Relaxed structures from a DFT study of the reaction GeH4(g) → GeH3* + H* (dissociative adsorption; GeH3 goes to the Sn atom and H to the Ge atom) at the two atoms of one dimer (bare Ge and bare Sn) on clean Ge(001)-2×1

They can include metastable forms and reference structures, such as a clean host or a free molecule. Learned potentials proposed many of the starting structures, and made any amorphous part.

A slab (Ge112H36Sn), relaxed in r2SCAN+rVV10 with the first 64 atoms held:
149
Lattice="16.001 0 0 0 16.001 0 0 0 25" pbc="T T F"
H 2 0.829 6
H 6 0.829 6
H 10.001 0.829 6
H 14.001 0.829 6
H 2 3.171 6
H 6 3.171 6
H 10.001 3.171 6
H 14.001 3.171 6
H 2 4.829 6
H 6 4.829 6
H 10.001 4.829 6
H 14.001 4.829 6
H 2 7.171 6
H 6 7.171 6
H 10.001 7.171 6
H 14.001 7.171 6
H 2 8.83 6
H 6 8.83 6
H 10.001 8.83 6
H 14.001 8.83 6
H 2 11.172 6
H 6 11.172 6
H 10.001 11.172 6
H 14.001 11.172 6
H 2 12.83 6
H 6 12.83 6
H 10.001 12.83 6
H 14.001 12.83 6
H 2 15.172 6
H 6 15.172 6
H 10.001 15.172 6
H 14.001 15.172 6
Ge 2 2 7
Ge 6 2 7
Ge 10.001 2 7
Ge 14.001 2 7
Ge 2 6 7
Ge 6 6 7
Ge 10.001 6 7
Ge 14.001 6 7
Ge 2 10.001 7
Ge 6 10.001 7
Ge 10.001 10.001 7
Ge 14.001 10.001 7
Ge 2 14.001 7
Ge 6 14.001 7
Ge 10.001 14.001 7
Ge 14.001 14.001 7
Ge 0 2 8.414
Ge 4 2 8.414
Ge 8.001 2 8.414
Ge 12.001 2 8.414
Ge 0 6 8.414
Ge 4 6 8.414
Ge 8.001 6 8.414
Ge 12.001 6 8.414
Ge 0 10.001 8.414
Ge 4 10.001 8.414
Ge 8.001 10.001 8.414
Ge 12.001 10.001 8.414
Ge 0 14.001 8.414
Ge 4 14.001 8.414
Ge 8.001 14.001 8.414
Ge 12.001 14.001 8.414
Ge 4.067 0 9.824
Ge 7.99 0 9.825
Ge 12.066 0 9.823
Ge 15.989 0 9.824
Ge 4.014 3.999 9.824
Ge 7.943 4.002 9.829
Ge 12.01 3.998 9.823
Ge 15.94 3.998 9.819
Ge 4.062 8 9.822
Ge 7.986 8.001 9.823
Ge 12.059 8 9.823
Ge 15.981 8.001 9.826
Ge 4.015 12.001 9.824
Ge 7.944 12 9.829
Ge 12.01 12.003 9.822
Ge 15.939 12.004 9.819
Ge 2.035 0.001 11.143
Ge 10.036 0 11.147
Ge 1.968 3.999 11.142
Ge 2.03 8.002 11.14
Ge 10.028 8.001 11.143
Ge 1.968 12.002 11.142
Ge 9.975 4.01 11.158
Ge 9.976 11.99 11.158
Ge 6.033 0 11.331
Ge 14.033 0 11.328
Ge 5.97 4 11.33
Ge 13.971 3.992 11.315
Ge 6.027 8.001 11.327
Ge 14.022 8 11.331
Ge 5.97 12.001 11.33
Ge 13.971 12.01 11.315
Ge 1.999 2 12.535
Ge 10.001 2.001 12.541
Ge 1.994 6.002 12.529
Ge 9.994 6.014 12.541
Ge 1.994 10.001 12.531
Ge 9.995 9.987 12.543
Ge 1.999 14.001 12.532
Ge 10.001 14 12.538
Ge 6.001 2.001 12.791
Ge 13.998 1.998 12.787
Ge 5.995 6.001 12.789
Ge 13.987 5.982 12.771
Ge 5.995 10 12.788
Ge 13.987 10.018 12.77
Ge 6.001 14.001 12.793
Ge 13.997 14.003 12.789
Ge 11.919 1.848 14.138
Ge 3.914 1.871 14.129
Ge 0.083 2.127 14.126
Ge 8.084 2.127 14.136
Ge 0.067 5.855 14.11
Ge 8.093 5.873 14.103
Ge 3.904 6.13 14.125
Ge 11.918 6.086 14.121
Ge 3.905 9.873 14.127
Ge 11.92 9.916 14.123
Ge 0.066 10.143 14.11
Ge 8.093 10.126 14.103
Ge 0.084 13.872 14.125
Ge 8.086 13.872 14.135
Ge 3.913 14.132 14.128
Ge 11.917 14.154 14.136
Ge 0.984 -0.001 14.915
Ge 8.987 -0.001 14.929
Ge 3.01 3.998 14.913
Ge 11.004 3.968 14.885
Ge 0.932 7.999 14.878
Ge 3.009 12.004 14.913
Ge 11.004 12.034 14.886
Ge 8.863 8 15.068
Ge 3.375 0.001 15.742
Ge 0.618 4 15.736
Ge 8.624 4.013 15.726
Ge 3.301 8.001 15.714
Ge 0.617 11.999 15.736
Ge 8.623 11.987 15.727
Ge 11.38 0 15.756
Sn 11.464 8.001 16.005
H 6.041 9.266 16.738
H 6.046 6.724 16.757
H 8.173 7.999 16.854
Ge 6.643 8.001 17.312
H 6.715 8.012 18.83

A slab (Ge112H36Sn), relaxed in r2SCAN+rVV10 with the first 64 atoms held:
149
Lattice="16.001 0 0 0 16.001 0 0 0 25" pbc="T T F"
H 2 0.829 6
H 6 0.829 6
H 10.001 0.829 6
H 14.001 0.829 6
H 2 3.171 6
H 6 3.171 6
H 10.001 3.171 6
H 14.001 3.171 6
H 2 4.829 6
H 6 4.829 6
H 10.001 4.829 6
H 14.001 4.829 6
H 2 7.171 6
H 6 7.171 6
H 10.001 7.171 6
H 14.001 7.171 6
H 2 8.83 6
H 6 8.83 6
H 10.001 8.83 6
H 14.001 8.83 6
H 2 11.172 6
H 6 11.172 6
H 10.001 11.172 6
H 14.001 11.172 6
H 2 12.83 6
H 6 12.83 6
H 10.001 12.83 6
H 14.001 12.83 6
H 2 15.172 6
H 6 15.172 6
H 10.001 15.172 6
H 14.001 15.172 6
Ge 2 2 7
Ge 6 2 7
Ge 10.001 2 7
Ge 14.001 2 7
Ge 2 6 7
Ge 6 6 7
Ge 10.001 6 7
Ge 14.001 6 7
Ge 2 10.001 7
Ge 6 10.001 7
Ge 10.001 10.001 7
Ge 14.001 10.001 7
Ge 2 14.001 7
Ge 6 14.001 7
Ge 10.001 14.001 7
Ge 14.001 14.001 7
Ge 0 2 8.414
Ge 4 2 8.414
Ge 8.001 2 8.414
Ge 12.001 2 8.414
Ge 0 6 8.414
Ge 4 6 8.414
Ge 8.001 6 8.414
Ge 12.001 6 8.414
Ge 0 10.001 8.414
Ge 4 10.001 8.414
Ge 8.001 10.001 8.414
Ge 12.001 10.001 8.414
Ge 0 14.001 8.414
Ge 4 14.001 8.414
Ge 8.001 14.001 8.414
Ge 12.001 14.001 8.414
Ge 4.066 0 9.823
Ge 7.991 0 9.827
Ge 12.066 0 9.824
Ge 15.99 0 9.825
Ge 4.016 3.999 9.824
Ge 7.942 3.999 9.825
Ge 12.008 3.998 9.824
Ge 15.944 3.997 9.818
Ge 4.065 8 9.825
Ge 7.981 8.001 9.824
Ge 12.048 8 9.823
Ge 15.986 8.001 9.827
Ge 4.016 12.001 9.824
Ge 7.941 12.002 9.825
Ge 12.009 12.003 9.823
Ge 15.944 12.004 9.818
Ge 2.035 0 11.144
Ge 1.97 4 11.143
Ge 2.032 8.002 11.146
Ge 10.02 8 11.149
Ge 1.969 12.001 11.143
Ge 10.038 0.001 11.152
Ge 9.971 4.012 11.155
Ge 9.971 11.987 11.153
Ge 6.031 0 11.33
Ge 14.033 0 11.329
Ge 5.971 4.003 11.328
Ge 13.975 3.988 11.312
Ge 6.027 8.001 11.336
Ge 14.017 8.001 11.321
Ge 5.971 11.998 11.328
Ge 13.975 12.014 11.312
Ge 2 2.001 12.533
Ge 9.995 2.006 12.543
Ge 1.999 6 12.533
Ge 9.955 6.008 12.533
Ge 1.999 10.003 12.536
Ge 9.955 9.993 12.533
Ge 1.999 14.001 12.533
Ge 9.995 13.995 12.538
Ge 5.995 2.001 12.786
Ge 14.002 1.999 12.791
Ge 6.009 5.993 12.796
Ge 14.021 5.986 12.762
Ge 6.009 10.008 12.794
Ge 14.02 10.016 12.762
Ge 5.995 14 12.788
Ge 14.002 14.003 12.792
Ge 11.919 1.833 14.138
Ge 3.912 1.874 14.128
Ge 0.087 2.129 14.129
Ge 8.075 2.125 14.136
Ge 0.087 5.865 14.129
Ge 8.098 5.904 14.127
Ge 11.918 5.965 14.054
Ge 3.916 6.131 14.123
Ge 3.917 9.871 14.124
Ge 11.917 10.037 14.055
Ge 0.085 10.134 14.13
Ge 8.097 10.095 14.126
Ge 0.088 13.87 14.13
Ge 8.078 13.873 14.132
Ge 3.911 14.129 14.129
Ge 11.917 14.168 14.135
Ge 0.989 -0.001 14.915
Ge 8.979 -0.001 14.922
Ge 10.956 3.913 14.917
Ge 3.013 4.005 14.915
Ge 0.977 8 14.913
Ge 3.013 11.997 14.917
Ge 10.955 12.09 14.916
Ge 8.516 8 15.34
Sn 11.182 8.001 15.556
Ge 3.38 0.002 15.741
Ge 0.62 3.997 15.745
Ge 8.576 4.013 15.737
Ge 3.372 8.001 15.735
Ge 0.619 12.001 15.749
Ge 8.577 11.987 15.735
Ge 11.371 -0.001 15.757
H 7.909 7.999 16.756
H 13.941 8.019 17.565
Ge 12.437 8.008 17.84
H 12.093 6.762 18.65
H 12.076 9.248 18.65

A slab (Ge112H36Sn), relaxed in r2SCAN+rVV10 with the first 64 atoms held:
149
Lattice="16.001 0 0 0 16.001 0 0 0 25" pbc="T T F"
H 2 0.829 6
H 6 0.829 6
H 10.001 0.829 6
H 14.001 0.829 6
H 2 3.171 6
H 6 3.171 6
H 10.001 3.171 6
H 14.001 3.171 6
H 2 4.829 6
H 6 4.829 6
H 10.001 4.829 6
H 14.001 4.829 6
H 2 7.171 6
H 6 7.171 6
H 10.001 7.171 6
H 14.001 7.171 6
H 2 8.83 6
H 6 8.83 6
H 10.001 8.83 6
H 14.001 8.83 6
H 2 11.172 6
H 6 11.172 6
H 10.001 11.172 6
H 14.001 11.172 6
H 2 12.83 6
H 6 12.83 6
H 10.001 12.83 6
H 14.001 12.83 6
H 2 15.172 6
H 6 15.172 6
H 10.001 15.172 6
H 14.001 15.172 6
Ge 2 2 7
Ge 6 2 7
Ge 10.001 2 7
Ge 14.001 2 7
Ge 2 6 7
Ge 6 6 7
Ge 10.001 6 7
Ge 14.001 6 7
Ge 2 10.001 7
Ge 6 10.001 7
Ge 10.001 10.001 7
Ge 14.001 10.001 7
Ge 2 14.001 7
Ge 6 14.001 7
Ge 10.001 14.001 7
Ge 14.001 14.001 7
Ge 0 2 8.414
Ge 4 2 8.414
Ge 8.001 2 8.414
Ge 12.001 2 8.414
Ge 0 6 8.414
Ge 4 6 8.414
Ge 8.001 6 8.414
Ge 12.001 6 8.414
Ge 0 10.001 8.414
Ge 4 10.001 8.414
Ge 8.001 10.001 8.414
Ge 12.001 10.001 8.414
Ge 0 14.001 8.414
Ge 4 14.001 8.414
Ge 8.001 14.001 8.414
Ge 12.001 14.001 8.414
Ge 4.066 0 9.823
Ge 7.991 0 9.827
Ge 12.066 0 9.824
Ge 15.99 0 9.825
Ge 4.016 3.999 9.824
Ge 7.942 3.999 9.825
Ge 12.009 3.998 9.824
Ge 15.944 3.997 9.818
Ge 4.065 8.001 9.825
Ge 7.981 8.001 9.824
Ge 12.048 8 9.823
Ge 15.986 8.001 9.827
Ge 4.016 12.001 9.824
Ge 7.942 12.003 9.825
Ge 12.009 12.003 9.823
Ge 15.944 12.004 9.818
Ge 2.035 -0.001 11.144
Ge 1.97 3.999 11.143
Ge 2.032 8.003 11.145
Ge 10.02 8.001 11.15
Ge 1.969 12.001 11.144
Ge 10.038 0 11.151
Ge 9.972 4.012 11.155
Ge 9.971 11.989 11.154
Ge 6.032 0 11.33
Ge 14.033 0 11.329
Ge 5.972 4.003 11.328
Ge 13.976 3.988 11.312
Ge 6.028 8.001 11.336
Ge 14.017 8.001 11.322
Ge 5.972 11.999 11.328
Ge 13.975 12.014 11.312
Ge 2 2 12.532
Ge 9.996 2.005 12.542
Ge 2 6 12.531
Ge 9.957 6.008 12.534
Ge 1.999 10.003 12.537
Ge 9.954 9.995 12.534
Ge 2 14 12.533
Ge 9.996 13.996 12.539
Ge 5.997 2.001 12.787
Ge 14.002 1.999 12.79
Ge 6.011 5.993 12.795
Ge 14.022 5.986 12.763
Ge 6.01 10.008 12.795
Ge 14.021 10.016 12.762
Ge 5.997 14 12.789
Ge 14.003 14.002 12.792
Ge 11.921 1.833 14.137
Ge 3.913 1.872 14.128
Ge 0.088 2.126 14.127
Ge 8.077 2.127 14.135
Ge 0.089 5.865 14.127
Ge 8.099 5.905 14.128
Ge 11.919 5.965 14.057
Ge 3.917 6.13 14.12
Ge 3.918 9.872 14.123
Ge 11.918 10.039 14.054
Ge 0.085 10.133 14.133
Ge 8.097 10.098 14.129
Ge 0.088 13.869 14.13
Ge 8.079 13.873 14.134
Ge 3.911 14.129 14.128
Ge 11.919 14.169 14.136
Ge 8.981 0 14.923
Ge 10.957 3.913 14.918
Ge 3.016 4.003 14.912
Ge 0.982 7.999 14.913
Ge 3.014 11.997 14.918
Ge 10.957 12.091 14.918
Ge 0.988 15.999 14.914
Ge 8.519 8.001 15.34
Sn 11.182 8.003 15.553
Ge 3.378 0 15.741
Ge 0.624 3.996 15.742
Ge 8.579 4.013 15.736
Ge 3.376 8 15.734
Ge 8.579 11.989 15.739
Ge 11.374 0 15.758
Ge 0.62 12.001 15.75
H 7.92 7.999 16.759
H 13.907 8.014 17.608
Ge 12.4 8.028 17.856
H 12.043 9.288 18.638
H 12.026 6.801 18.681

A slab (Ge112H36Sn), relaxed in r2SCAN+rVV10 with the first 64 atoms held:
149
Lattice="16.001 0 0 0 16.001 0 0 0 25" pbc="T T F"
H 2 0.829 6
H 6 0.829 6
H 10.001 0.829 6
H 14.001 0.829 6
H 2 3.171 6
H 6 3.171 6
H 10.001 3.171 6
H 14.001 3.171 6
H 2 4.829 6
H 6 4.829 6
H 10.001 4.829 6
H 14.001 4.829 6
H 2 7.171 6
H 6 7.171 6
H 10.001 7.171 6
H 14.001 7.171 6
H 2 8.83 6
H 6 8.83 6
H 10.001 8.83 6
H 14.001 8.83 6
H 2 11.172 6
H 6 11.172 6
H 10.001 11.172 6
H 14.001 11.172 6
H 2 12.83 6
H 6 12.83 6
H 10.001 12.83 6
H 14.001 12.83 6
H 2 15.172 6
H 6 15.172 6
H 10.001 15.172 6
H 14.001 15.172 6
Ge 2 2 7
Ge 6 2 7
Ge 10.001 2 7
Ge 14.001 2 7
Ge 2 6 7
Ge 6 6 7
Ge 10.001 6 7
Ge 14.001 6 7
Ge 2 10.001 7
Ge 6 10.001 7
Ge 10.001 10.001 7
Ge 14.001 10.001 7
Ge 2 14.001 7
Ge 6 14.001 7
Ge 10.001 14.001 7
Ge 14.001 14.001 7
Ge 0 2 8.414
Ge 4 2 8.414
Ge 8.001 2 8.414
Ge 12.001 2 8.414
Ge 0 6 8.414
Ge 4 6 8.414
Ge 8.001 6 8.414
Ge 12.001 6 8.414
Ge 0 10.001 8.414
Ge 4 10.001 8.414
Ge 8.001 10.001 8.414
Ge 12.001 10.001 8.414
Ge 0 14.001 8.414
Ge 4 14.001 8.414
Ge 8.001 14.001 8.414
Ge 12.001 14.001 8.414
Ge 4.065 0 9.822
Ge 7.99 0 9.827
Ge 12.066 0 9.824
Ge 15.989 0 9.825
Ge 4.015 3.999 9.824
Ge 7.942 3.999 9.826
Ge 12.008 3.998 9.823
Ge 15.944 3.997 9.818
Ge 4.065 8 9.825
Ge 7.981 8.001 9.824
Ge 12.047 8 9.823
Ge 15.985 8.001 9.828
Ge 4.016 12.001 9.823
Ge 7.943 12.002 9.826
Ge 12.01 12.003 9.822
Ge 15.944 12.004 9.818
Ge 2.035 0.001 11.143
Ge 10.038 0 11.15
Ge 1.97 4 11.143
Ge 2.033 8.002 11.146
Ge 10.02 8 11.149
Ge 1.97 12 11.143
Ge 9.972 4.013 11.157
Ge 9.974 11.988 11.153
Ge 6.031 0 11.33
Ge 14.032 0 11.33
Ge 5.971 4.003 11.328
Ge 13.974 3.988 11.311
Ge 6.026 8 11.336
Ge 14.015 8.001 11.323
Ge 5.971 11.998 11.328
Ge 13.974 12.014 11.312
Ge 1.999 2.001 12.534
Ge 9.995 2.003 12.541
Ge 1.999 6 12.534
Ge 9.958 6.009 12.537
Ge 2.001 10.002 12.537
Ge 9.963 9.994 12.532
Ge 1.999 14.001 12.531
Ge 9.994 13.996 12.538
Ge 5.994 2.001 12.786
Ge 14.001 1.999 12.791
Ge 6.008 5.993 12.796
Ge 14.018 5.984 12.763
Ge 6.009 10.008 12.794
Ge 14.018 10.017 12.763
Ge 5.994 14 12.787
Ge 14.001 14.002 12.793
Ge 11.918 1.83 14.137
Ge 3.912 1.872 14.129
Ge 0.087 2.128 14.129
Ge 8.075 2.126 14.133
Ge 0.084 5.862 14.128
Ge 8.096 5.91 14.125
Ge 11.919 5.957 14.064
Ge 3.916 6.13 14.125
Ge 3.919 9.871 14.128
Ge 11.919 10.045 14.065
Ge 0.084 10.135 14.128
Ge 8.1 10.091 14.117
Ge 0.088 13.87 14.128
Ge 8.077 13.874 14.131
Ge 3.91 14.13 14.127
Ge 11.916 14.171 14.136
Ge 0.988 -0.001 14.914
Ge 8.979 0 14.925
Ge 10.948 3.906 14.918
Ge 3.013 4.003 14.916
Ge 0.974 7.998 14.904
Ge 3.014 11.998 14.915
Ge 10.947 12.096 14.92
Ge 8.497 8.004 15.358
Sn 11.158 8.001 15.534
Ge 3.377 0 15.742
Ge 0.62 3.996 15.746
Ge 8.572 4.013 15.733
Ge 3.36 8 15.735
Ge 0.621 12.002 15.745
Ge 8.569 11.986 15.731
Ge 11.373 0 15.76
H 11.846 8.002 17.113
H 6.06 8.419 17.49
Ge 7.543 8.063 17.582
H 7.685 6.701 18.255
H 8.255 9.114 18.428
